Relaxed structures: Fr2TlRhF6

In Fr2TlRhF6, one Tl atom in 4 was replaced by Mg, Zn or Pb. All runs used one cell of 40 atoms, in which the atoms and the lattice relaxed.

Fr2TlRhF6 (Fm-3m), relaxed in r2SCAN:
{"group": "Fm-3m", "cell": {"a": 9.309}, "sites": [["F", "24e", 0, 0, 0.2857], ["Fr", "8c", 0.25, 0.25, 0.25], ["Rh", "4b", 0, 0, 0.5], ["Tl", "4a", 0, 0, 0]]}

Fr2TlRhF6 (Fm-3m), relaxed in PBEsol:
{"group": "Fm-3m", "cell": {"a": 9.238}, "sites": [["F", "24e", 0, 0, 0.2848], ["Fr", "8c", 0.25, 0.25, 0.25], ["Rh", "4b", 0, 0, 0.5], ["Tl", "4a", 0, 0, 0]]}

Mg substituting for Tl in Fr2TlRhF6 (Fm-3m), 1 in 4, spin-polarized, relaxed in r2SCAN:
{"group": "Pm-3m", "cell": {"a": 9.135}, "sites": [["F", "6e", 0, 0, 0.2435], ["F", "6f", 0.2825, 0.5, 0.5], ["F", "12h", 0, 0.2171, 0.5], ["Fr", "8g", 0.2488, 0.2488, 0.2488], ["Mg", "1a", 0, 0, 0], ["Rh", "1b", 0.5, 0.5, 0.5], ["Rh", "3d", 0, 0, 0.5], ["Tl", "3c", 0, 0.5, 0.5]]}

Mg substituting for Tl in Fr2TlRhF6 (Fm-3m), 1 in 4, spin-polarized, relaxed in PBEsol:
{"group": "Pm-3m", "cell": {"a": 9.066}, "sites": [["F", "6e", 0, 0, 0.2461], ["F", "6f", 0.2818, 0.5, 0.5], ["F", "12h", 0, 0.2184, 0.5], ["Fr", "8g", 0.2493, 0.2493, 0.2493], ["Mg", "1a", 0, 0, 0], ["Rh", "1b", 0.5, 0.5, 0.5], ["Rh", "3d", 0, 0, 0.5], ["Tl", "3c", 0, 0.5, 0.5]]}

Zn substituting for Tl in Fr2TlRhF6 (Fm-3m), 1 in 4, spin-polarized, relaxed in r2SCAN:
{"group": "Pm-3m", "cell": {"a": 9.206}, "sites": [["F", "6e", 0, 0, 0.2767], ["F", "6f", 0.2837, 0.5, 0.5], ["F", "12h", 0, 0.2158, 0.5], ["Fr", "8g", 0.2491, 0.2491, 0.2491], ["Rh", "1b", 0.5, 0.5, 0.5], ["Rh", "3d", 0, 0, 0.5], ["Tl", "3c", 0, 0.5, 0.5], ["Zn", "1a", 0, 0, 0]]}

Zn substituting for Tl in Fr2TlRhF6 (Fm-3m), 1 in 4, spin-polarized, relaxed in PBEsol:
{"group": "Pm-3m", "cell": {"a": 9.141}, "sites": [["F", "6e", 0, 0, 0.2762], ["F", "6f", 0.2833, 0.5, 0.5], ["F", "12h", 0, 0.2167, 0.5], ["Fr", "8g", 0.2487, 0.2487, 0.2487], ["Rh", "1b", 0.5, 0.5, 0.5], ["Rh", "3d", 0, 0, 0.5], ["Tl", "3c", 0, 0.5, 0.5], ["Zn", "1a", 0, 0, 0]]}

Pb substituting for Tl in Fr2TlRhF6 (Fm-3m), 1 in 4, spin-polarized, relaxed in r2SCAN:
{"group": "Pm-3m", "cell": {"a": 9.259}, "sites": [["F", "6e", 0, 0, 0.2697], ["F", "6f", 0.2855, 0.5, 0.5], ["F", "12h", 0, 0.2165, 0.5], ["Fr", "8g", 0.2518, 0.2518, 0.2518], ["Pb", "1a", 0, 0, 0], ["Rh", "1b", 0.5, 0.5, 0.5], ["Rh", "3d", 0, 0, 0.5], ["Tl", "3c", 0, 0.5, 0.5]]}

Pb substituting for Tl in Fr2TlRhF6 (Fm-3m), 1 in 4, spin-polarized, relaxed in PBEsol:
{"group": "Pm-3m", "cell": {"a": 9.19}, "sites": [["F", "6e", 0, 0, 0.2703], ["F", "6f", 0.2841, 0.5, 0.5], ["F", "12h", 0, 0.2174, 0.5], ["Fr", "8g", 0.2518, 0.2518, 0.2518], ["Pb", "1a", 0, 0, 0], ["Rh", "1b", 0.5, 0.5, 0.5], ["Rh", "3d", 0, 0, 0.5], ["Tl", "3c", 0, 0.5, 0.5]]}
